Relaxed structures from a DFT study of interstitial Li in GaN (P63mc)

They can include metastable forms and reference structures, such as a clean host or a free molecule. Learned potentials proposed many of the starting structures, and made any amorphous part.

A periodic cell (Ga78LiN78, charge +1), relaxed in HSE06:
157
Lattice="11.1469 -2.7582 5.178 -1.5924 -8.2745 10.356 6.3697 -5.5163 -10.356" pbc="T T T"
N 7.961 -6.435 -8.402
Ga 6.368 -7.339 -7.751
N 6.368 -7.354 -5.805
N 9.556 -7.355 -5.813
N 12.74 -7.355 -5.814
N 4.783 -4.598 -5.822
Ga 6.37 -9.194 -5.173
Ga 9.557 -9.193 -5.172
Ga 4.775 -6.434 -5.179
Ga 7.963 -6.438 -5.175
Ga 11.148 -6.436 -5.177
N 3.228 -3.652 -3.25
N 6.369 -9.196 -3.223
N 9.556 -9.193 -3.219
N 12.74 -9.194 -3.223
N 15.923 -9.193 -3.224
N 4.771 -6.434 -3.226
N 7.962 -6.436 -3.222
N 11.147 -6.435 -3.223
N 6.378 -3.675 -3.23
Ga 4.778 -10.115 -2.59
Ga 7.962 -10.112 -2.588
Ga 11.148 -10.112 -2.588
Ga 14.332 -10.113 -2.59
Ga 6.367 -7.357 -2.596
Ga 9.555 -7.354 -2.589
Ga 12.74 -7.354 -2.591
Ga 15.925 -7.352 -2.595
Ga 4.8 -4.598 -2.593
Ga 7.965 -4.595 -2.593
N 6.372 -12.867 -0.637
N 4.781 -10.115 -0.637
N 7.965 -10.111 -0.632
N 11.147 -10.119 -0.627
N 14.331 -10.115 -0.635
N 3.201 -7.366 -0.635
N 6.367 -7.357 -0.643
N 9.553 -7.352 -0.628
N 12.744 -7.353 -0.63
N 4.767 -4.598 -0.64
N 7.957 -4.589 -0.641
N 11.147 -4.597 -0.635
N 3.176 -1.847 -0.64
Ga 4.779 -11.952 -0.002
Ga 7.964 -11.951 -0.003
Ga 11.147 -11.974 -0.029
Ga 14.331 -11.954 0.001
Ga 3.193 -9.206 0.001
Ga 6.371 -9.195 -0.002
Ga 9.554 -9.194 -0.006
Ga 12.741 -9.196 -0.007
Ga 4.787 -6.436 0
Ga 7.948 -6.426 -0.028
Ga 11.149 -6.434 -0.007
Ga 14.347 -6.425 -0.03
Ga 3.176 -3.682 -0.006
Ga 6.363 -3.674 -0.003
Ga 9.552 -3.68 0.001
Ga 1.598 -0.906 0.003
N 9.546 -14.721 1.95
N 11.146 -12.006 1.929
N 7.916 -6.41 1.93
N 3.174 -3.683 1.944
N 6.358 -3.673 1.95
N 4.779 -11.952 1.95
N 14.328 -11.952 1.954
N 7.964 -11.95 1.952
N 3.186 -9.193 1.952
N 6.372 -9.192 1.952
N 9.567 -9.186 1.967
N 12.725 -9.187 1.966
N 11.147 -6.451 1.966
N 1.593 -6.439 1.975
N 4.767 -6.434 1.952
N 9.553 -3.685 1.954
Ga 11.146 -10.209 2.512
Ga 9.473 -7.307 2.513
Ga 12.821 -7.308 2.512
Ga 6.369 -12.87 2.588
Ga 9.539 -12.892 2.586
Ga 12.751 -12.892 2.588
Ga 4.777 -10.116 2.587
Ga 7.959 -10.115 2.589
Ga 14.333 -10.115 2.59
Ga 3.191 -7.362 2.605
Ga 6.347 -7.357 2.589
Ga 1.594 -4.595 2.605
Ga 4.771 -4.595 2.589
Ga 7.948 -4.576 2.588
Ga 11.146 -4.594 2.591
Ga 3.179 -1.844 2.59
Ga 6.364 -1.838 2.589
Li 11.146 -8.274 3.796
N 14.328 -15.621 4.542
N 6.369 -12.876 4.54
N 9.557 -12.866 4.538
N 12.736 -12.862 4.539
N 1.591 -10.104 4.533
N 4.772 -10.114 4.538
N 7.942 -10.125 4.543
N 11.145 -10.077 4.52
N 3.19 -7.352 4.55
N 6.378 -7.356 4.54
N 9.585 -7.372 4.52
N 12.706 -7.373 4.52
N 1.594 -4.596 4.549
N 4.778 -4.595 4.541
N 7.966 -4.601 4.539
N 11.145 -4.573 4.545
Ga 12.735 -14.706 5.178
Ga 4.779 -11.953 5.174
Ga 7.955 -11.966 5.18
Ga 11.145 -11.945 5.171
Ga 3.184 -9.192 5.176
Ga 6.354 -9.196 5.18
Ga 9.488 -9.231 5.233
Ga 12.801 -9.232 5.233
Ga 1.594 -6.435 5.183
Ga 4.782 -6.431 5.182
Ga 7.969 -6.438 5.172
Ga 11.146 -6.36 5.234
Ga 6.368 -3.678 5.179
Ga 9.545 -3.662 5.181
N 12.738 -14.706 7.131
N 7.965 -11.953 7.131
N 11.145 -11.943 7.121
N 3.189 -9.188 7.127
N 6.37 -9.195 7.13
N 1.592 -6.435 7.133
N 4.782 -6.434 7.134
N 7.97 -6.438 7.122
N 9.547 -9.196 7.153
N 11.146 -6.429 7.154
Ga 9.556 -12.871 7.766
Ga 12.738 -12.866 7.759
Ga 1.601 -10.092 7.765
Ga 4.777 -10.111 7.765
Ga 7.95 -10.121 7.782
Ga 11.144 -10.118 7.782
Ga 0 -7.353 7.766
Ga 3.186 -7.352 7.761
Ga 6.374 -7.357 7.761
Ga 9.55 -7.352 7.782
N 4.773 -10.113 9.717
N 7.961 -10.117 9.727
N 11.147 -10.112 9.726
N 3.179 -7.363 9.714
N 6.377 -7.362 9.713
N 9.555 -7.356 9.726
Ga 11.146 -11.951 10.357
Ga 3.18 -9.201 10.353
Ga 6.367 -9.199 10.356
Ga 9.553 -9.195 10.361
N 11.145 -11.955 12.31
N 6.369 -9.205 12.308
N 9.553 -9.195 12.311
Ga 7.963 -10.117 12.945

A periodic cell (Ga78LiN78, charge +1), relaxed in DD-r2SCAN (18.4% exact exchange):
157
Lattice="11.0986 -2.7462 5.1569 -1.5855 -8.2385 10.3138 6.342 -5.4924 -10.3138" pbc="T T T"
N 7.926 -6.407 -8.368
Ga 6.34 -7.308 -7.719
N 6.341 -7.322 -5.782
N 9.514 -7.323 -5.79
N 12.684 -7.323 -5.79
N 4.762 -4.578 -5.798
Ga 6.342 -9.154 -5.152
Ga 9.515 -9.153 -5.151
Ga 4.754 -6.406 -5.158
Ga 7.928 -6.41 -5.154
Ga 11.099 -6.408 -5.155
N 6.341 -9.156 -3.21
N 9.514 -9.153 -3.206
N 12.685 -9.154 -3.21
N 15.853 -9.153 -3.211
N 4.75 -6.406 -3.213
N 7.927 -6.408 -3.209
N 11.099 -6.407 -3.209
N 6.35 -3.659 -3.217
N 3.215 -3.635 -3.238
Ga 4.757 -10.071 -2.579
Ga 7.928 -10.069 -2.577
Ga 11.1 -10.068 -2.577
Ga 14.269 -10.069 -2.579
Ga 6.339 -7.325 -2.585
Ga 9.513 -7.322 -2.578
Ga 12.685 -7.322 -2.58
Ga 15.856 -7.32 -2.584
Ga 4.779 -4.577 -2.582
Ga 7.931 -4.575 -2.583
N 6.344 -12.811 -0.635
N 4.76 -10.071 -0.635
N 7.93 -10.067 -0.63
N 11.099 -10.075 -0.624
N 14.268 -10.071 -0.632
N 3.187 -7.334 -0.633
N 6.339 -7.325 -0.641
N 9.511 -7.32 -0.625
N 12.688 -7.321 -0.627
N 4.746 -4.578 -0.638
N 7.922 -4.569 -0.639
N 11.099 -4.577 -0.632
N 3.162 -1.839 -0.638
Ga 4.758 -11.9 -0.002
Ga 7.929 -11.899 -0.003
Ga 11.098 -11.922 -0.029
Ga 14.269 -11.902 0.002
Ga 3.179 -9.166 0.002
Ga 6.343 -9.155 -0.002
Ga 9.513 -9.154 -0.005
Ga 12.685 -9.156 -0.006
Ga 4.766 -6.408 0.001
Ga 7.913 -6.398 -0.028
Ga 11.1 -6.406 -0.006
Ga 14.285 -6.397 -0.03
Ga 3.161 -3.666 -0.005
Ga 6.335 -3.658 -0.002
Ga 9.511 -3.664 0.001
Ga 1.591 -0.902 0.004
N 9.504 -14.657 1.941
N 11.097 -11.955 1.921
N 4.758 -11.9 1.942
N 7.93 -11.898 1.944
N 14.266 -11.9 1.946
N 3.172 -9.152 1.944
N 6.344 -9.152 1.944
N 4.746 -6.405 1.944
N 7.881 -6.382 1.921
N 3.159 -3.667 1.936
N 6.33 -3.657 1.941
N 9.512 -3.669 1.946
N 9.526 -9.146 1.96
N 12.669 -9.147 1.959
N 1.586 -6.411 1.966
N 11.098 -6.424 1.959
Ga 11.097 -10.166 2.503
Ga 9.429 -7.274 2.503
Ga 12.767 -7.276 2.503
Ga 6.341 -12.814 2.578
Ga 9.498 -12.837 2.576
Ga 12.696 -12.837 2.578
Ga 4.756 -10.072 2.576
Ga 7.924 -10.071 2.579
Ga 14.27 -10.072 2.579
Ga 3.177 -7.329 2.595
Ga 6.319 -7.325 2.579
Ga 1.586 -4.575 2.595
Ga 4.749 -4.575 2.579
Ga 7.913 -4.556 2.578
Ga 11.098 -4.574 2.581
Ga 3.165 -1.837 2.58
Ga 6.336 -1.83 2.579
Li 11.097 -8.238 3.77
N 14.266 -15.554 4.523
N 6.341 -12.82 4.522
N 9.515 -12.81 4.52
N 12.681 -12.806 4.521
N 1.584 -10.06 4.514
N 4.751 -10.07 4.52
N 7.908 -10.081 4.524
N 11.096 -10.034 4.501
N 3.176 -7.32 4.531
N 6.35 -7.324 4.522
N 9.543 -7.34 4.501
N 12.651 -7.341 4.501
N 1.587 -4.576 4.531
N 4.757 -4.575 4.523
N 7.931 -4.581 4.521
N 11.097 -4.553 4.526
Ga 12.679 -14.642 5.157
Ga 4.759 -11.901 5.153
Ga 7.92 -11.914 5.159
Ga 11.096 -11.893 5.151
Ga 3.17 -9.152 5.155
Ga 6.326 -9.156 5.159
Ga 9.448 -9.19 5.211
Ga 12.745 -9.191 5.211
Ga 1.587 -6.407 5.162
Ga 4.761 -6.403 5.161
Ga 7.934 -6.41 5.151
Ga 11.097 -6.333 5.212
Ga 6.341 -3.662 5.159
Ga 9.504 -3.646 5.16
N 12.682 -14.643 7.102
N 7.931 -11.901 7.102
N 11.096 -11.892 7.092
N 6.343 -9.155 7.1
N 9.506 -9.156 7.123
N 3.176 -9.148 7.098
N 1.585 -6.407 7.104
N 4.761 -6.406 7.105
N 7.935 -6.41 7.093
N 11.097 -6.401 7.124
Ga 9.514 -12.815 7.735
Ga 12.683 -12.81 7.728
Ga 4.756 -10.067 7.734
Ga 1.594 -10.048 7.734
Ga -0.001 -7.321 7.735
Ga 3.172 -7.32 7.73
Ga 6.347 -7.325 7.729
Ga 7.915 -10.077 7.75
Ga 11.095 -10.073 7.751
Ga 9.508 -7.32 7.751
N 4.753 -10.069 9.677
N 7.926 -10.073 9.687
N 11.099 -10.068 9.687
N 3.165 -7.331 9.674
N 6.349 -7.33 9.673
N 9.513 -7.324 9.687
Ga 11.098 -11.899 10.315
Ga 3.166 -9.161 10.311
Ga 6.34 -9.159 10.314
Ga 9.511 -9.155 10.319
N 11.096 -11.903 12.26
N 6.342 -9.166 12.258
N 9.511 -9.156 12.261
Ga 7.929 -10.073 12.892

A periodic cell (Ga78LiN78, charge +1), relaxed in r2SCAN:
157
Lattice="11.1433 -2.7573 5.1844 -1.5919 -8.2718 10.3687 6.3676 -5.5145 -10.3687" pbc="T T T"
N 7.958 -6.433 -8.413
Ga 6.366 -7.337 -7.759
N 6.366 -7.352 -5.814
N 9.552 -7.353 -5.822
N 12.735 -7.352 -5.822
N 4.781 -4.597 -5.83
Ga 6.367 -9.191 -5.179
Ga 9.553 -9.19 -5.177
Ga 4.773 -6.432 -5.185
Ga 7.96 -6.436 -5.18
Ga 11.144 -6.434 -5.182
N 3.229 -3.649 -3.256
N 6.367 -9.193 -3.228
N 9.553 -9.19 -3.224
N 12.736 -9.191 -3.228
N 15.917 -9.19 -3.229
N 4.77 -6.432 -3.231
N 7.959 -6.434 -3.227
N 11.143 -6.433 -3.228
N 6.376 -3.673 -3.235
Ga 4.777 -10.111 -2.592
Ga 7.96 -10.109 -2.59
Ga 11.145 -10.109 -2.59
Ga 14.327 -10.11 -2.592
Ga 6.365 -7.355 -2.598
Ga 9.551 -7.352 -2.591
Ga 12.736 -7.352 -2.593
Ga 15.92 -7.349 -2.597
Ga 4.799 -4.596 -2.594
Ga 7.962 -4.594 -2.595
N 6.37 -12.863 -0.639
N 4.78 -10.112 -0.639
N 7.962 -10.108 -0.635
N 11.144 -10.116 -0.63
N 14.326 -10.112 -0.637
N 3.201 -7.364 -0.637
N 6.364 -7.355 -0.645
N 12.739 -7.351 -0.632
N 9.549 -7.349 -0.63
N 4.766 -4.597 -0.642
N 7.954 -4.587 -0.643
N 11.143 -4.595 -0.636
N 3.175 -1.846 -0.642
Ga 11.143 -11.97 -0.028
Ga 4.777 -11.948 -0.001
Ga 7.961 -11.947 -0.002
Ga 14.326 -11.95 0.002
Ga 3.192 -9.204 0.003
Ga 6.368 -9.192 -0.001
Ga 9.551 -9.191 -0.005
Ga 12.737 -9.193 -0.006
Ga 4.786 -6.433 0.002
Ga 7.945 -6.424 -0.028
Ga 11.145 -6.432 -0.006
Ga 14.343 -6.423 -0.03
Ga 3.174 -3.681 -0.004
Ga 6.36 -3.672 -0.001
Ga 9.549 -3.679 0.002
Ga 1.598 -0.905 0.005
N 11.142 -12.004 1.93
N 7.912 -6.407 1.93
N 3.173 -3.682 1.946
N 9.542 -14.716 1.951
N 4.777 -11.948 1.951
N 7.961 -11.946 1.953
N 14.323 -11.948 1.956
N 3.185 -9.19 1.953
N 6.369 -9.189 1.954
N 9.563 -9.183 1.968
N 12.721 -9.184 1.967
N 1.592 -6.437 1.977
N 4.765 -6.431 1.953
N 11.143 -6.448 1.968
N 6.356 -3.672 1.951
N 9.55 -3.683 1.956
Ga 11.142 -10.208 2.516
Ga 9.467 -7.304 2.517
Ga 12.819 -7.305 2.516
Ga 6.367 -12.865 2.593
Ga 9.536 -12.888 2.591
Ga 12.748 -12.888 2.592
Ga 4.776 -10.113 2.591
Ga 7.956 -10.111 2.593
Ga 14.328 -10.112 2.594
Ga 3.19 -7.359 2.61
Ga 6.345 -7.355 2.594
Ga 1.593 -4.593 2.609
Ga 4.769 -4.593 2.593
Ga 7.945 -4.574 2.592
Ga 11.143 -4.593 2.596
Ga 3.177 -1.844 2.594
Ga 6.362 -1.838 2.594
Li 11.142 -8.271 3.798
N 14.323 -15.616 4.546
N 6.366 -12.872 4.545
N 9.553 -12.862 4.543
N 12.732 -12.858 4.544
N 1.59 -10.1 4.537
N 4.77 -10.111 4.543
N 7.939 -10.122 4.547
N 11.141 -10.076 4.525
N 6.375 -7.354 4.545
N 9.58 -7.369 4.525
N 12.704 -7.37 4.525
N 4.776 -4.594 4.546
N 7.963 -4.599 4.544
N 11.141 -4.57 4.549
N 3.189 -7.35 4.554
N 1.593 -4.594 4.553
Ga 12.73 -14.701 5.186
Ga 7.952 -11.962 5.188
Ga 4.778 -11.949 5.181
Ga 11.141 -11.941 5.179
Ga 3.183 -9.189 5.184
Ga 6.351 -9.192 5.187
Ga 9.484 -9.228 5.241
Ga 12.798 -9.23 5.241
Ga 1.593 -6.433 5.191
Ga 4.78 -6.429 5.189
Ga 7.966 -6.436 5.18
Ga 11.142 -6.357 5.242
Ga 6.366 -3.677 5.187
Ga 9.542 -3.661 5.189
N 12.734 -14.702 7.139
N 7.962 -11.949 7.139
N 11.141 -11.94 7.129
N 3.188 -9.185 7.135
N 6.368 -9.192 7.137
N 1.591 -6.433 7.14
N 4.78 -6.432 7.141
N 7.966 -6.436 7.13
N 9.544 -9.193 7.161
N 11.142 -6.426 7.162
Ga 9.553 -12.867 7.776
Ga 12.734 -12.862 7.77
Ga 1.6 -10.088 7.776
Ga 4.775 -10.108 7.776
Ga 7.947 -10.118 7.793
Ga 11.14 -10.115 7.793
Ga -0.001 -7.35 7.777
Ga 6.372 -7.355 7.772
Ga 3.185 -7.349 7.772
Ga 9.546 -7.349 7.793
N 4.772 -10.109 9.728
N 7.958 -10.113 9.738
N 11.143 -10.109 9.737
N 3.177 -7.36 9.724
N 6.375 -7.359 9.723
N 9.551 -7.353 9.737
Ga 11.142 -11.947 10.371
Ga 3.179 -9.197 10.367
Ga 6.365 -9.196 10.37
Ga 9.549 -9.192 10.375
N 11.141 -11.951 12.324
N 6.367 -9.203 12.322
N 9.549 -9.192 12.325
Ga 7.961 -10.113 12.962
